Relaxed structures: Fm-3m Au(111) on Pnma SrH2(100)

15 cells of Au(111) on 4 of SrH2(100), with [31-4] along [021]; the film is strained by +1.4% and +0.2% in the plane and −1.2% along its normal. The learned potential PET-MAD placed the film on the substrate, for up to three pairs of terminations. DFT then relaxed up to 6 Å on each side of the interface, with the rest of the substrate held and the rest of the film rigid, and the same atoms of each slab alone.

The interface (Au75H96Sr48), relaxed in r2SCAN+rVV10:
219
Lattice="7.6627 7.2865 0 -7.6627 7.2865 0 0 0 43.2" pbc="T T F"
H -4.786 4.979 7.038
H -0.955 4.979 7.038
H 2.877 4.979 7.038
H -0.955 12.266 7.038
H -4.784 7.912 7.312
H -0.952 7.912 7.312
H 2.879 7.912 7.312
H 6.71 7.912 7.312
Sr -2.866 6.364 7.907
Sr 0.965 6.364 7.907
Sr 4.797 6.364 7.907
Sr 0.965 13.65 7.907
Sr -0.955 2.851 8.259
Sr 2.877 2.851 8.259
Sr -0.955 10.138 8.259
Sr 2.877 10.138 8.259
H -2.873 4.082 8.85
H 0.959 4.082 8.85
H -2.873 11.369 8.85
H 0.959 11.369 8.85
H 0.962 1.266 9.495
H -2.869 8.553 9.495
H 0.962 8.553 9.495
H 4.794 8.553 9.495
H -4.786 5.961 9.879
H -0.955 5.961 9.879
H 2.877 5.961 9.879
H -0.955 13.247 9.879
H -0.955 3.109 10.664
H 2.876 3.109 10.664
H -0.955 10.395 10.664
H 2.876 10.395 10.664
Sr -2.87 4.469 11.235
Sr 0.961 4.469 11.235
Sr -2.87 11.755 11.235
Sr 0.961 11.755 11.235
Sr -4.787 8.076 11.326
Sr -0.956 8.076 11.326
Sr 2.876 8.076 11.326
Sr 6.707 8.076 11.326
H -6.703 6.769 11.972
H -2.872 6.769 11.972
H 0.96 6.769 11.972
H 4.791 6.769 11.972
H 0.958 2.345 12.698
H -2.873 9.632 12.698
H 0.958 9.632 12.698
H 4.789 9.632 12.698
H -4.789 4.941 13.036
H -0.958 4.941 13.036
H 2.874 4.941 13.036
H -0.958 12.228 13.036
H -4.789 7.804 13.788
H -0.958 7.804 13.788
H 2.874 7.804 13.788
H 6.705 7.804 13.788
Sr -6.705 6.466 14.38
Sr -2.873 6.466 14.38
Sr 0.958 6.466 14.38
Sr 4.789 6.466 14.38
Sr -0.958 2.823 14.514
Sr 2.874 2.823 14.514
Sr -0.958 10.11 14.514
Sr 2.874 10.11 14.514
H -2.873 4.161 15.106
H 0.958 4.161 15.106
H -2.873 11.448 15.106
H 0.958 11.448 15.106
H 0.958 1.298 15.858
H -2.873 8.585 15.858
H 0.958 8.585 15.858
H 4.789 8.585 15.858
H -4.789 5.988 16.196
H -0.958 5.988 16.196
H 2.873 5.988 16.196
H -0.958 13.275 16.196
H -0.958 3.125 16.947
H 2.874 3.125 16.947
H -0.958 10.412 16.947
H 2.874 10.412 16.947
Sr -2.873 4.463 17.54
Sr 0.958 4.463 17.54
Sr -2.873 11.75 17.54
Sr 0.958 11.75 17.54
Sr -4.789 8.107 17.673
Sr -0.958 8.106 17.673
Sr 2.873 8.107 17.673
Sr 6.705 8.106 17.673
H -6.705 6.768 18.265
H -2.873 6.768 18.265
H 0.958 6.768 18.265
H 4.789 6.769 18.265
H 0.958 2.345 19.017
H -2.873 9.632 19.017
H 0.958 9.632 19.017
H 4.789 9.632 19.017
H -4.789 4.941 19.355
H -0.958 4.941 19.355
H 2.874 4.941 19.355
H -0.958 12.228 19.355
H -0.957 7.765 20.145
H 6.705 7.828 20.112
H -4.808 7.806 20.181
H 2.897 7.807 20.188
Sr -6.74 6.457 20.676
Sr 4.83 6.451 20.675
Sr -0.959 2.861 20.842
Sr 2.933 2.865 20.771
Sr -2.876 6.438 20.772
Sr 0.963 6.44 20.767
Sr -0.957 10.082 20.789
Sr 2.818 10.155 20.77
H -2.933 4.113 21.402
H 1.019 4.112 21.387
H -2.796 11.459 21.396
H 0.884 11.463 21.39
H -2.845 8.765 22.045
H 0.935 8.772 22.043
H 0.878 1.231 22.244
H 4.881 8.512 22.24
H -0.953 5.635 22.356
H -5.111 5.878 22.505
H 3.202 5.869 22.503
H -0.957 13.241 22.724
H 2.913 3.108 23.191
H 2.844 10.396 23.193
H -0.96 3.065 23.299
H -0.956 10.314 23.281
H -2.898 6.675 23.375
H 0.996 6.678 23.37
Sr -4.742 8.028 23.729
Sr 2.845 8.026 23.709
Sr -2.876 4.397 23.815
Sr 0.964 4.396 23.791
Sr -0.951 7.91 23.792
Sr -2.838 11.656 23.834
Sr 0.926 11.656 23.824
Sr 6.704 8.105 24.039
H -6.507 6.699 24.833
H 1.227 2.159 24.941
H 4.587 6.706 24.853
H 4.493 9.444 24.981
H -2.947 8.998 25.126
H 1.065 8.971 25.131
Au -6.115 6.719 26.512
Au 4.168 6.703 26.53
Au 1.548 2.466 26.565
Au 1.425 8.238 26.604
Au -3.243 8.259 26.611
Au 4.201 9.748 26.617
Au -0.957 3.844 26.695
Au -3.551 5.418 26.707
Au 1.605 5.36 26.703
Au -0.944 6.582 26.671
Au -0.922 9.932 26.721
Au -0.967 12.65 26.695
Au -3.585 11.128 26.812
Au 1.675 11.162 26.801
Au -0.95 0.934 26.994
Au -5.159 8.246 28.818
Au 2.48 6.843 28.931
Au -2.641 3.862 29.038
Au -2.621 6.841 29.04
Au -0.08 8.253 29.02
Au 2.504 9.691 29.024
Au -0.03 2.452 29.092
Au 2.448 3.839 29.056
Au -0.066 5.342 29.098
Au -5.156 5.39 29.054
Au 5.008 5.386 29.056
Au 4.952 8.25 29.067
Au -2.616 9.713 29.091
Au -0.052 11.169 29.101
Au 0.005 14.045 29.097
Au 0.817 0.971 31.363
Au -1.737 2.429 31.363
Au 0.817 3.886 31.363
Au -1.737 5.343 31.363
Au 3.372 5.343 31.363
Au -4.291 6.801 31.363
Au 0.817 6.8 31.363
Au 5.926 6.801 31.363
Au -1.737 8.258 31.363
Au 3.372 8.258 31.363
Au -4.291 9.715 31.363
Au 0.817 9.715 31.363
Au -1.737 11.172 31.363
Au 3.372 11.172 31.363
Au 0.817 12.63 31.363
Au -0.881 0.969 33.704
Au 1.673 2.426 33.704
Au -0.881 3.884 33.704
Au -3.436 5.341 33.704
Au 1.673 5.341 33.704
Au -5.99 6.798 33.704
Au -0.881 6.798 33.704
Au 4.227 6.798 33.704
Au -3.436 8.256 33.704
Au 1.673 8.256 33.704
Au -0.881 9.713 33.704
Au 4.227 9.713 33.704
Au -3.436 11.17 33.704
Au 1.673 11.17 33.704
Au -0.881 12.628 33.704
Au -0.026 2.43 36.097
Au -2.58 3.888 36.097
Au 2.528 3.888 36.097
Au -5.134 5.345 36.097
Au -0.026 5.345 36.097
Au 5.083 5.345 36.097
Au -2.58 6.802 36.097
Au 2.528 6.802 36.097
Au -5.134 8.26 36.097
Au -0.026 8.26 36.097
Au 5.083 8.26 36.097
Au -2.58 9.717 36.097
Au 2.528 9.717 36.097
Au -0.026 11.174 36.097
Au -0.026 14.089 36.097

The strained slab of Fm-3m Au(111) alone (Au75), relaxed in r2SCAN+rVV10:
75
Lattice="7.6627 7.2865 0 -7.6627 7.2865 0 0 0 23.04" pbc="T T F"
Au -0.99 0.973 6.863
Au 1.564 2.43 6.863
Au -0.99 3.888 6.863
Au -3.544 5.345 6.863
Au 1.565 5.345 6.863
Au -6.098 6.802 6.863
Au -0.99 6.803 6.863
Au 4.119 6.803 6.863
Au -3.544 8.26 6.863
Au 1.565 8.26 6.863
Au -0.99 9.717 6.863
Au 4.119 9.717 6.863
Au -3.544 11.174 6.863
Au 1.564 11.174 6.863
Au -0.99 12.632 6.863
Au -0.107 2.432 9.214
Au -2.662 3.889 9.214
Au 2.447 3.889 9.214
Au -5.216 5.346 9.214
Au -0.107 5.346 9.214
Au 5.001 5.346 9.214
Au -2.661 6.804 9.214
Au 2.447 6.803 9.214
Au -5.216 8.261 9.214
Au -0.107 8.261 9.214
Au 5.001 8.261 9.214
Au -2.661 9.718 9.214
Au 2.447 9.718 9.214
Au -0.107 11.175 9.214
Au -0.107 14.09 9.214
Au 0.785 0.976 11.524
Au -1.769 2.433 11.524
Au 0.785 3.89 11.524
Au -1.769 5.348 11.524
Au 3.339 5.348 11.524
Au -4.323 6.805 11.524
Au 0.785 6.805 11.524
Au 5.894 6.805 11.524
Au -1.769 8.262 11.524
Au 3.339 8.262 11.524
Au -4.323 9.719 11.524
Au 0.785 9.719 11.524
Au -1.769 11.177 11.524
Au 3.339 11.177 11.524
Au 0.785 12.634 11.524
Au -0.914 0.974 13.864
Au 1.641 2.431 13.864
Au -0.914 3.888 13.864
Au -3.468 5.346 13.864
Au 1.64 5.345 13.864
Au -6.022 6.803 13.864
Au -0.914 6.803 13.864
Au 4.195 6.803 13.864
Au -3.468 8.26 13.864
Au 1.641 8.26 13.864
Au -0.914 9.717 13.864
Au 4.195 9.717 13.864
Au -3.468 11.175 13.864
Au 1.641 11.175 13.864
Au -0.914 12.632 13.864
Au -0.058 2.435 16.258
Au -2.612 3.892 16.258
Au 2.496 3.892 16.258
Au -5.167 5.349 16.258
Au -0.058 5.349 16.258
Au 5.05 5.349 16.258
Au -2.612 6.807 16.258
Au 2.496 6.807 16.258
Au -5.167 8.264 16.258
Au -0.058 8.264 16.258
Au 5.05 8.264 16.258
Au -2.612 9.721 16.258
Au 2.496 9.721 16.258
Au -0.058 11.179 16.258
Au -0.058 14.093 16.258
